Relaxed structures from a DFT study of an adatom of O on free-standing monolayer 2H-WSe2

They can include metastable forms and reference structures, such as a clean host or a free molecule. Learned potentials proposed many of the starting structures, and made any amorphous part.

A slab (OSe72W36, charge -1, net moment 1 μB), relaxed in HSE06:
109
Lattice="19.7233 0 0 -9.8616 17.0809 0 0 0 19" pbc="T T F"
Se 3.288 1.907 7.148
Se 6.578 1.899 7.143
Se 9.867 1.897 7.143
Se 13.158 1.894 7.148
Se 16.445 1.913 7.121
Se 0.01 1.96 7.087
Se 4.933 4.748 7.144
Se 8.222 4.744 7.146
Se 11.51 4.743 7.143
Se 14.796 4.749 7.14
Se -1.642 4.755 7.149
Se 1.649 4.763 7.139
Se -3.286 7.597 7.142
Se -0.002 7.599 7.142
Se 3.283 7.596 7.141
Se 6.574 7.591 7.144
Se 9.864 7.59 7.143
Se 13.153 7.59 7.146
Se -4.929 10.438 7.146
Se -1.644 10.441 7.146
Se 1.638 10.438 7.142
Se 4.919 10.427 7.139
Se 8.212 10.435 7.148
Se 11.509 10.431 7.144
Se 6.528 13.248 7.088
Se -6.564 13.281 7.141
Se -3.284 13.286 7.146
Se -0.002 13.284 7.142
Se 3.281 13.282 7.148
Se 9.883 13.267 7.134
Se -8.191 16.124 7.134
Se -4.921 16.135 7.144
Se -1.639 16.132 7.146
Se 1.643 16.129 7.14
Se 4.924 16.12 7.121
Se 8.265 16.108 7.234
W 6.582 0.004 8.805
W 9.869 0 8.805
W 16.388 0.03 8.781
W 0.108 0.133 8.792
W -1.628 2.843 8.797
W 8.222 2.844 8.805
W 11.51 2.846 8.803
W 1.625 2.871 8.799
W 4.937 2.851 8.803
W 14.812 2.852 8.799
W -3.29 5.703 8.804
W 0.007 5.707 8.803
W 3.289 5.705 8.803
W 6.576 5.694 8.804
W 9.868 5.694 8.804
W 13.153 5.69 8.805
W -4.926 8.539 8.806
W -1.645 8.542 8.806
W 1.641 8.544 8.805
W 4.924 8.536 8.803
W 8.219 8.535 8.803
W 11.507 8.535 8.805
W -6.571 11.388 8.806
W -3.286 11.388 8.806
W 0 11.39 8.806
W 3.281 11.377 8.803
W 6.547 11.393 8.799
W 9.87 11.382 8.802
W 8.16 14.078 8.792
W -8.199 14.224 8.801
W -4.928 14.233 8.806
W -1.639 14.233 8.806
W 1.635 14.234 8.804
W 4.943 14.226 8.797
W -6.564 17.078 8.802
W 3.294 17.064 8.799
Se 8.269 16.106 10.266
Se 0.009 1.95 10.504
Se 3.285 1.908 10.455
Se 6.577 1.9 10.466
Se 9.868 1.897 10.465
Se 13.162 1.892 10.454
Se 16.448 1.892 10.464
Se -1.642 4.748 10.454
Se 4.932 4.747 10.463
Se 8.222 4.744 10.463
Se 11.511 4.741 10.465
Se 14.798 4.743 10.466
Se 1.648 4.76 10.465
Se -3.285 7.594 10.469
Se -0.001 7.597 10.468
Se 3.284 7.595 10.467
Se 6.574 7.591 10.463
Se 9.863 7.591 10.466
Se 13.152 7.589 10.465
Se -4.93 10.438 10.466
Se -1.643 10.44 10.466
Se 1.64 10.439 10.468
Se 4.922 10.429 10.465
Se 8.21 10.437 10.456
Se 11.507 10.434 10.466
Se -6.568 13.283 10.468
Se -3.285 13.287 10.466
Se 0 13.285 10.469
Se 3.287 13.285 10.454
Se 6.537 13.254 10.502
Se 9.875 13.275 10.465
Se -8.202 16.128 10.465
Se -4.925 16.136 10.466
Se -1.638 16.133 10.465
Se 1.649 16.13 10.466
Se 4.943 16.127 10.464
O 8.233 16.126 11.913

A slab (OSe72W36), relaxed in HSE06:
109
Lattice="19.7233 0 0 -9.8616 17.0809 0 0 0 19" pbc="T T F"
Se 0.007 1.919 7.083
Se 3.291 1.898 7.107
Se 6.577 1.897 7.105
Se 9.862 1.898 7.105
Se 13.149 1.898 7.107
Se 16.432 1.919 7.082
Se -1.642 4.749 7.107
Se 4.934 4.745 7.106
Se 8.22 4.744 7.108
Se 11.506 4.745 7.105
Se 1.648 4.751 7.103
Se 14.792 4.751 7.103
Se -3.285 7.593 7.106
Se 0.002 7.593 7.107
Se 3.288 7.591 7.108
Se 6.576 7.59 7.106
Se 9.864 7.59 7.106
Se 13.151 7.592 7.108
Se -4.927 10.437 7.107
Se -1.642 10.438 7.11
Se 1.643 10.436 7.107
Se 4.928 10.432 7.104
Se 8.22 10.436 7.108
Se 11.512 10.432 7.104
Se -6.569 13.282 7.108
Se -3.283 13.283 7.107
Se 0 13.283 7.107
Se 3.285 13.282 7.108
Se 6.56 13.269 7.083
Se 9.88 13.269 7.083
Se -8.195 16.125 7.083
Se -4.922 16.13 7.103
Se -1.642 16.13 7.108
Se 1.638 16.13 7.103
Se 4.911 16.125 7.082
Se 8.22 16.131 7.139
W 0.057 0.031 8.745
W 16.382 0.031 8.745
W 8.22 14.169 8.746
W 6.577 0 8.768
W 9.863 0 8.768
W 4.935 2.847 8.767
W 8.22 2.845 8.768
W 11.505 2.847 8.766
W 18.081 2.84 8.759
W 1.64 2.853 8.762
W 14.8 2.853 8.762
W -3.289 5.696 8.767
W 0.006 5.696 8.767
W 3.29 5.693 8.768
W 6.576 5.693 8.768
W 9.864 5.693 8.768
W 13.15 5.693 8.768
W -4.928 8.541 8.769
W -1.642 8.539 8.77
W 1.644 8.54 8.77
W 4.933 8.539 8.769
W 8.22 8.537 8.767
W 11.506 8.539 8.768
W -6.572 11.382 8.767
W -3.286 11.387 8.77
W 0.003 11.387 8.77
W 3.288 11.382 8.767
W 6.567 11.388 8.763
W 9.873 11.388 8.763
W -8.221 14.236 8.759
W -4.925 14.235 8.767
W -1.642 14.232 8.769
W 1.641 14.235 8.767
W 4.938 14.236 8.759
W -6.57 17.071 8.762
W 3.286 17.071 8.762
Se 8.22 16.131 10.277
Se 0.004 1.902 10.429
Se 3.287 1.896 10.421
Se 6.576 1.898 10.43
Se 9.864 1.898 10.43
Se 13.153 1.896 10.421
Se 16.435 1.902 10.429
Se -1.642 4.74 10.422
Se 1.646 4.745 10.43
Se 4.933 4.743 10.43
Se 8.22 4.744 10.429
Se 11.507 4.743 10.43
Se 14.793 4.745 10.429
Se -3.285 7.59 10.432
Se 0.002 7.59 10.432
Se 3.289 7.59 10.43
Se 6.577 7.591 10.43
Se 9.863 7.591 10.43
Se 13.151 7.59 10.429
Se -4.929 10.438 10.432
Se -1.642 10.437 10.431
Se 1.646 10.438 10.432
Se 4.932 10.436 10.43
Se 8.22 10.44 10.422
Se 11.508 10.436 10.43
Se -6.576 13.286 10.422
Se -3.286 13.284 10.432
Se 0.002 13.285 10.432
Se 3.292 13.286 10.422
Se 6.573 13.281 10.429
Se 9.866 13.281 10.43
Se -8.211 16.131 10.429
Se -4.927 16.132 10.429
Se -1.642 16.131 10.429
Se 1.644 16.132 10.429
Se 4.927 16.131 10.429
O 8.22 16.131 11.918

A slab (OSe72W36), relaxed in rev-vdW-DF2:
109
Lattice="19.8263 0 0 -9.9132 17.1701 0 0 0 19" pbc="T T F"
Se 0.005 1.931 7.052
Se 3.306 1.909 7.079
Se 6.61 1.908 7.078
Se 9.912 1.908 7.078
Se 13.216 1.909 7.079
Se 16.516 1.931 7.052
Se -1.652 4.775 7.08
Se 1.655 4.777 7.075
Se 4.958 4.771 7.078
Se 8.261 4.77 7.08
Se 11.564 4.771 7.078
Se 14.867 4.777 7.075
Se -3.304 7.634 7.079
Se 0 7.634 7.079
Se 3.304 7.632 7.08
Se 6.609 7.63 7.078
Se 9.914 7.63 7.078
Se 13.219 7.632 7.08
Se -4.954 10.492 7.079
Se -1.652 10.493 7.082
Se 1.65 10.492 7.079
Se 4.953 10.487 7.075
Se 8.261 10.491 7.079
Se 11.57 10.487 7.075
Se 6.592 13.339 7.052
Se 9.93 13.339 7.052
Se -6.604 13.352 7.08
Se -3.302 13.353 7.079
Se -0.002 13.353 7.079
Se 3.3 13.352 7.08
Se -8.238 16.21 7.052
Se -4.949 16.216 7.075
Se -1.652 16.215 7.08
Se 1.645 16.216 7.075
Se 4.934 16.21 7.052
Se 8.261 16.217 7.114
W 0.062 0.036 8.734
W 16.46 0.036 8.734
W 8.261 14.238 8.734
W 11.559 14.313 8.75
W 6.609 0.001 8.76
W 9.913 0.001 8.76
W 1.646 2.869 8.754
W 4.959 2.863 8.758
W 8.261 2.861 8.76
W 11.563 2.863 8.758
W 14.876 2.869 8.754
W 18.174 2.855 8.75
W 0.004 5.727 8.759
W 3.306 5.724 8.76
W 6.608 5.724 8.76
W 9.914 5.724 8.76
W 13.216 5.723 8.76
W 16.518 5.726 8.759
W -4.955 8.586 8.762
W -1.652 8.584 8.762
W 1.651 8.586 8.762
W 4.958 8.584 8.76
W 8.261 8.582 8.759
W 11.565 8.584 8.76
W -3.305 11.447 8.762
W 0.001 11.447 8.762
W 3.304 11.442 8.759
W 6.6 11.449 8.754
W 9.922 11.449 8.754
W 13.218 11.442 8.759
W -4.952 14.311 8.759
W -1.652 14.307 8.761
W 1.648 14.311 8.759
W 4.963 14.313 8.75
W -6.606 17.161 8.754
W 3.302 17.161 8.754
Se 8.261 16.217 10.28
Se 0.002 1.912 10.441
Se 3.302 1.907 10.432
Se 6.608 1.908 10.442
Se 9.914 1.909 10.442
Se 13.219 1.907 10.432
Se 16.52 1.912 10.441
Se -1.652 4.765 10.433
Se 1.654 4.77 10.441
Se 4.957 4.769 10.442
Se 8.261 4.77 10.441
Se 11.565 4.769 10.442
Se 14.869 4.77 10.441
Se -3.304 7.631 10.443
Se 0 7.631 10.443
Se 3.305 7.631 10.441
Se 6.61 7.631 10.442
Se 9.913 7.631 10.442
Se 13.217 7.631 10.441
Se -4.957 10.493 10.443
Se -1.652 10.493 10.442
Se 1.653 10.493 10.443
Se 4.957 10.492 10.441
Se 8.261 10.496 10.432
Se 11.566 10.492 10.441
Se -6.613 13.357 10.433
Se -3.305 13.355 10.443
Se 0.001 13.355 10.443
Se 3.308 13.357 10.433
Se 6.606 13.351 10.441
Se 9.916 13.351 10.441
Se -8.256 16.216 10.441
Se -4.955 16.217 10.441
Se -1.652 16.217 10.441
Se 1.651 16.217 10.441
Se 4.952 16.216 10.441
O 8.261 16.217 11.948

A slab (OSe162W81), relaxed in r2SCAN+rVV10:
244
Lattice="29.6926 0 0 -14.8463 25.7145 0 0 0 19" pbc="T T F"
Se 0.005 1.929 7.079
Se 3.301 1.906 7.107
Se 6.599 1.905 7.108
Se 9.897 1.905 7.109
Se 13.197 1.905 7.109
Se 16.496 1.905 7.109
Se 19.794 1.905 7.108
Se 23.092 1.906 7.108
Se 26.388 1.929 7.08
Se -1.65 4.769 7.108
Se 1.653 4.769 7.104
Se 4.95 4.763 7.108
Se 8.248 4.762 7.109
Se 11.547 4.762 7.109
Se 14.846 4.762 7.109
Se 18.145 4.762 7.109
Se 21.444 4.763 7.108
Se 24.741 4.769 7.104
Se -3.299 7.621 7.109
Se 0 7.621 7.109
Se 3.299 7.619 7.109
Se 6.598 7.619 7.109
Se 9.898 7.619 7.109
Se 13.197 7.619 7.109
Se 16.496 7.619 7.109
Se 19.795 7.619 7.109
Se 23.095 7.619 7.109
Se -4.949 10.476 7.109
Se -1.65 10.476 7.109
Se 1.65 10.476 7.109
Se 4.949 10.476 7.109
Se 8.248 10.476 7.109
Se 11.547 10.476 7.109
Se 14.846 10.476 7.109
Se 18.145 10.476 7.109
Se 21.445 10.476 7.109
Se -6.598 13.334 7.109
Se -3.299 13.334 7.109
Se 0 13.334 7.109
Se 3.299 13.334 7.109
Se 6.598 13.334 7.109
Se 9.897 13.334 7.109
Se 13.197 13.334 7.109
Se 16.496 13.334 7.109
Se 19.795 13.334 7.109
Se -8.248 16.191 7.109
Se -4.949 16.191 7.109
Se -1.65 16.191 7.109
Se 1.65 16.191 7.109
Se 4.949 16.191 7.109
Se 8.248 16.191 7.109
Se 11.547 16.19 7.108
Se 14.847 16.19 7.108
Se 18.146 16.191 7.109
Se -9.896 19.047 7.109
Se -6.598 19.048 7.109
Se -3.299 19.048 7.109
Se 0 19.048 7.109
Se 3.299 19.048 7.109
Se 6.597 19.047 7.109
Se 9.893 19.042 7.105
Se 13.197 19.046 7.108
Se 16.501 19.042 7.105
Se -11.542 21.902 7.108
Se -8.246 21.904 7.108
Se -4.949 21.905 7.109
Se -1.65 21.905 7.109
Se 1.65 21.905 7.109
Se 4.947 21.904 7.109
Se 8.242 21.902 7.108
Se 11.529 21.889 7.08
Se 14.864 21.889 7.08
Se -13.173 24.755 7.079
Se -9.89 24.761 7.104
Se -6.598 24.762 7.109
Se -3.299 24.762 7.109
Se 0 24.762 7.109
Se 3.299 24.762 7.109
Se 6.59 24.761 7.104
Se 9.874 24.755 7.08
Se 13.196 24.763 7.133
W 0.059 0.034 8.742
W 26.335 0.034 8.743
W 13.197 22.791 8.743
W 6.599 0.001 8.773
W 9.898 0 8.774
W 13.197 0 8.774
W 16.496 0 8.774
W 19.795 0.001 8.774
W 1.643 2.863 8.765
W 4.951 2.859 8.771
W 8.248 2.857 8.774
W 11.547 2.857 8.774
W 14.846 2.857 8.774
W 18.146 2.857 8.774
W 21.442 2.859 8.772
W 24.75 2.864 8.766
W 28.043 2.852 8.761
W -3.303 5.718 8.772
W 0.004 5.718 8.771
W 3.3 5.714 8.773
W 6.598 5.715 8.774
W 9.898 5.714 8.774
W 13.197 5.714 8.774
W 16.496 5.714 8.774
W 19.795 5.715 8.774
W 23.093 5.714 8.774
W -4.948 8.572 8.774
W -1.65 8.571 8.775
W 1.649 8.572 8.774
W 4.949 8.572 8.774
W 8.248 8.572 8.774
W 11.547 8.572 8.774
W 14.846 8.572 8.774
W 18.145 8.572 8.774
W 21.445 8.572 8.774
W -6.598 11.429 8.774
W -3.299 11.429 8.774
W 0 11.429 8.774
W 3.299 11.429 8.774
W 6.598 11.429 8.774
W 9.897 11.429 8.774
W 13.197 11.429 8.774
W 16.496 11.429 8.774
W 19.795 11.429 8.774
W -8.248 14.286 8.774
W -4.949 14.286 8.774
W -1.65 14.286 8.774
W 1.65 14.286 8.774
W 4.949 14.286 8.774
W 8.248 14.286 8.774
W 11.547 14.286 8.774
W 14.846 14.286 8.774
W 18.145 14.286 8.774
W -9.898 17.143 8.774
W -6.598 17.143 8.774
W -3.299 17.143 8.774
W 0 17.143 8.774
W 3.299 17.143 8.774
W 6.598 17.143 8.774
W 9.898 17.142 8.774
W 13.197 17.141 8.772
W 16.495 17.143 8.774
W -11.546 19.996 8.772
W -8.248 20 8.775
W -4.949 20 8.774
W -1.65 20 8.774
W 1.65 20 8.774
W 4.949 20 8.775
W 8.247 19.996 8.772
W 11.539 20.003 8.766
W 14.855 20.003 8.766
W -9.893 22.859 8.771
W -6.598 22.857 8.774
W -3.299 22.857 8.774
W 0 22.857 8.774
W 3.299 22.857 8.774
W 6.594 22.859 8.772
W 9.902 22.861 8.761
W 16.491 22.861 8.761
W -11.545 25.706 8.765
W 8.246 25.706 8.766
Se 13.198 24.764 10.273
Se 0 1.907 10.434
Se 3.296 1.903 10.428
Se 6.598 1.905 10.439
Se 9.897 1.905 10.438
Se 13.197 1.905 10.438
Se 16.496 1.905 10.438
Se 19.795 1.905 10.439
Se 23.097 1.903 10.429
Se 26.393 1.907 10.434
Se -1.65 4.757 10.429
Se 1.65 4.762 10.437
Se 4.949 4.761 10.439
Se 8.248 4.762 10.438
Se 11.547 4.762 10.438
Se 14.846 4.762 10.438
Se 18.145 4.762 10.438
Se 21.445 4.761 10.439
Se 24.743 4.762 10.437
Se -3.299 7.619 10.44
Se 0 7.619 10.44
Se 3.299 7.619 10.439
Se 6.598 7.619 10.438
Se 9.898 7.619 10.438
Se 13.197 7.619 10.438
Se 16.496 7.619 10.438
Se 19.795 7.619 10.438
Se 23.094 7.619 10.439
Se -4.949 10.476 10.438
Se -1.65 10.476 10.439
Se 1.65 10.476 10.438
Se 4.949 10.476 10.438
Se 8.248 10.476 10.438
Se 11.547 10.476 10.438
Se 14.846 10.476 10.438
Se 18.145 10.476 10.438
Se 21.445 10.476 10.438
Se -6.598 13.334 10.438
Se -3.299 13.334 10.438
Se 0 13.334 10.438
Se 3.299 13.334 10.438
Se 6.598 13.334 10.438
Se 9.897 13.334 10.438
Se 13.197 13.334 10.438
Se 16.496 13.334 10.438
Se 19.795 13.334 10.438
Se -8.248 16.191 10.438
Se -4.949 16.191 10.438
Se -1.65 16.191 10.438
Se 1.65 16.191 10.438
Se 4.949 16.191 10.438
Se 8.248 16.191 10.438
Se 11.548 16.191 10.439
Se 14.846 16.191 10.439
Se 18.146 16.191 10.438
Se -9.898 19.048 10.44
Se -6.598 19.048 10.438
Se -3.299 19.048 10.438
Se 0 19.048 10.438
Se 3.299 19.048 10.438
Se 6.599 19.048 10.44
Se 9.898 19.047 10.438
Se 16.496 19.048 10.438
Se 13.197 19.052 10.429
Se -11.551 21.908 10.429
Se -8.249 21.905 10.44
Se -4.949 21.905 10.438
Se -1.65 21.905 10.438
Se 1.65 21.905 10.438
Se 4.949 21.905 10.44
Se 8.252 21.908 10.429
Se 11.546 21.905 10.434
Se 14.848 21.905 10.434
Se -13.195 24.762 10.434
Se -9.898 24.763 10.437
Se -6.598 24.762 10.438
Se -3.299 24.762 10.438
Se 0 24.762 10.438
Se 3.299 24.762 10.438
Se 6.598 24.763 10.438
Se 9.896 24.762 10.434
O 13.2 24.765 11.921

A slab (OSe72W36, charge -1, net moment 1 μB), relaxed in rev-vdW-DF2:
109
Lattice="19.8263 0 0 -9.9132 17.1701 0 0 0 19" pbc="T T F"
Se 0.003 1.945 7.051
Se 3.305 1.909 7.098
Se 6.607 1.907 7.089
Se 9.915 1.907 7.095
Se 13.217 1.908 7.094
Se 16.52 1.928 7.075
Se -1.651 4.774 7.099
Se 1.656 4.775 7.09
Se 4.954 4.77 7.098
Se 8.265 4.768 7.103
Se 11.567 4.769 7.095
Se 14.87 4.776 7.091
Se -3.305 7.633 7.089
Se 0.002 7.633 7.096
Se 3.301 7.633 7.09
Se 6.607 7.633 7.098
Se 9.913 7.633 7.089
Se 13.221 7.63 7.098
Se -4.956 10.491 7.1
Se -1.647 10.49 7.105
Se 1.652 10.491 7.096
Se 4.954 10.488 7.09
Se 8.261 10.492 7.098
Se 11.57 10.484 7.09
Se 6.58 13.334 7.052
Se 9.936 13.336 7.07
Se -6.604 13.352 7.09
Se -3.302 13.355 7.1
Se -0.001 13.355 7.089
Se 3.302 13.352 7.099
Se -8.234 16.206 7.07
Se -4.947 16.217 7.09
Se -1.65 16.215 7.098
Se 1.647 16.213 7.091
Se 4.938 16.208 7.075
Se 8.282 16.206 7.161
W 6.61 0.008 8.776
W 9.918 0 8.776
W 16.463 0.035 8.756
W 0.091 0.077 8.755
W 8.256 2.849 8.776
W -1.642 2.852 8.768
W 1.631 2.867 8.77
W 4.962 2.859 8.774
W 11.567 2.861 8.775
W 14.874 2.869 8.772
W -3.309 5.734 8.776
W 0.01 5.726 8.775
W 3.3 5.732 8.776
W 6.607 5.724 8.775
W 9.922 5.734 8.776
W 13.22 5.719 8.776
W -4.95 8.581 8.777
W -1.657 8.573 8.778
W 1.656 8.583 8.777
W 4.947 8.585 8.776
W 8.267 8.582 8.774
W 11.56 8.58 8.776
W -3.304 11.447 8.778
W 3.307 11.438 8.775
W 9.929 11.448 8.77
W 13.214 11.448 8.775
W 0.009 11.458 8.778
W 6.594 11.462 8.77
W 8.242 14.193 8.755
W -8.258 14.306 8.768
W -4.959 14.312 8.775
W -1.645 14.305 8.777
W 1.642 14.307 8.776
W 4.97 14.305 8.768
W -6.603 17.155 8.77
W 3.301 17.163 8.772
Se 8.287 16.203 10.276
Se 3.302 1.907 10.445
Se -1.65 4.766 10.447
Se 8.264 4.768 10.449
Se 8.261 10.495 10.445
Se 3.309 13.355 10.447
Se 0.001 1.927 10.478
Se 6.605 1.908 10.462
Se 9.916 1.907 10.457
Se 13.22 1.906 10.452
Se 16.523 1.912 10.456
Se 1.655 4.769 10.458
Se 4.954 4.769 10.452
Se 11.568 4.768 10.457
Se 14.872 4.771 10.459
Se -3.305 7.63 10.465
Se 0.003 7.63 10.458
Se 3.303 7.633 10.463
Se 6.608 7.634 10.452
Se 9.912 7.635 10.462
Se 13.219 7.63 10.455
Se -4.958 10.493 10.455
Se -1.647 10.49 10.451
Se 1.655 10.492 10.458
Se 4.958 10.491 10.458
Se 11.566 10.489 10.459
Se 6.594 13.344 10.477
Se 9.923 13.347 10.46
Se -6.611 13.356 10.456
Se -3.305 13.357 10.455
Se 0 13.356 10.465
Se -8.25 16.211 10.46
Se -4.953 16.218 10.459
Se -1.65 16.216 10.455
Se 1.652 16.214 10.459
Se 4.954 16.213 10.456
O 8.291 16.2 11.949

A slab (OSe72W36, charge -2), relaxed in rev-vdW-DF2:
109
Lattice="19.8263 0 0 -9.9132 17.1701 0 0 0 19" pbc="T T F"
Se -8.217 16.192 7.048
Se 4.914 16.193 7.05
Se -0.001 1.945 7.098
Se 3.302 1.908 7.12
Se 6.606 1.903 7.121
Se 9.917 1.903 7.121
Se 13.219 1.909 7.12
Se 16.522 1.944 7.098
Se -1.652 4.778 7.104
Se 1.66 4.777 7.106
Se 4.95 4.765 7.104
Se 8.261 4.778 7.13
Se 11.572 4.766 7.104
Se 14.862 4.777 7.106
Se -3.308 7.63 7.124
Se 0.004 7.63 7.124
Se 3.305 7.637 7.119
Se 6.609 7.637 7.115
Se 9.914 7.637 7.115
Se 13.218 7.637 7.119
Se -4.959 10.491 7.104
Se -1.652 10.502 7.13
Se 1.655 10.491 7.104
Se 4.951 10.494 7.106
Se 8.261 10.499 7.114
Se 11.572 10.494 7.106
Se 9.931 13.35 7.097
Se -6.605 13.358 7.12
Se -3.302 13.358 7.115
Se -0.002 13.358 7.115
Se 3.301 13.358 7.12
Se 6.592 13.35 7.097
Se -4.954 16.219 7.109
Se -1.652 16.211 7.103
Se 1.65 16.219 7.109
Se 8.263 16.273 7.218
W 0.174 0.047 8.785
W 16.352 0.047 8.785
W -1.653 2.886 8.793
W 1.637 2.883 8.794
W 4.955 2.87 8.794
W 8.261 2.858 8.795
W 11.568 2.87 8.795
W 14.884 2.883 8.794
W 0.004 5.712 8.797
W 3.314 5.719 8.797
W 6.582 5.728 8.796
W 9.94 5.728 8.796
W 13.208 5.719 8.797
W 16.519 5.712 8.797
W -4.96 8.598 8.797
W -1.652 8.584 8.798
W 1.656 8.598 8.797
W 4.962 8.596 8.796
W 8.261 8.592 8.794
W 11.561 8.596 8.796
W -6.601 11.436 8.795
W 3.297 11.436 8.795
W -3.329 11.451 8.797
W 0.025 11.451 8.797
W 6.596 11.451 8.791
W 9.927 11.45 8.791
W 8.262 14.244 8.774
W -8.262 14.333 8.789
W -4.946 14.32 8.795
W -1.652 14.316 8.796
W 1.643 14.32 8.795
W 4.959 14.333 8.789
W -6.627 17.135 8.792
W 3.322 17.136 8.792
W -3.296 17.154 8.795
W -0.007 17.154 8.795
Se 8.263 16.276 10.274
Se -0.002 1.934 10.486
Se 3.302 1.906 10.467
Se 6.605 1.903 10.469
Se 9.917 1.903 10.469
Se 13.22 1.906 10.467
Se 16.523 1.934 10.486
Se -1.652 4.773 10.488
Se 1.66 4.774 10.487
Se 4.95 4.764 10.487
Se 8.261 4.778 10.461
Se 11.572 4.764 10.487
Se 14.862 4.774 10.487
Se -3.308 7.629 10.472
Se 0.004 7.629 10.471
Se 3.306 7.637 10.475
Se 6.61 7.638 10.476
Se 9.912 7.638 10.476
Se 13.217 7.637 10.475
Se -4.961 10.492 10.489
Se -1.652 10.503 10.464
Se 1.657 10.492 10.489
Se 4.955 10.498 10.482
Se 8.261 10.502 10.471
Se 11.568 10.498 10.482
Se -6.61 13.361 10.466
Se -3.303 13.36 10.478
Se 0 13.36 10.478
Se 3.307 13.361 10.466
Se 6.607 13.362 10.474
Se 9.916 13.362 10.474
Se -8.227 16.197 10.528
Se -4.957 16.22 10.479
Se -1.652 16.212 10.488
Se 1.653 16.219 10.48
Se 4.924 16.198 10.526
O 8.264 16.241 11.952
